Relaxed crystal structures

MnFeGe3 (P3m1), relaxed in PBE:
{"group": "P3m1", "cell": {"a": 4.206, "c": 4.863}, "sites": [["Mn", "1b", "1/3", "2/3", 0.155], ["Fe", "1c", "2/3", "1/3", 0.9063], ["Ge", "1a", 0, 0, 0.0217], ["Ge", "1b", "1/3", "2/3", 0.66], ["Ge", "1c", "2/3", "1/3", 0.4008]]}

LaMnGe3 (Pm-3m), relaxed in PBE:
{"group": "Pm-3m", "cell": {"a": 4.713}, "sites": [["La", "1a", 0, 0, 0], ["Mn", "1b", 0.5, 0.5, 0.5], ["Ge", "3c", 0, 0.5, 0.5]]}
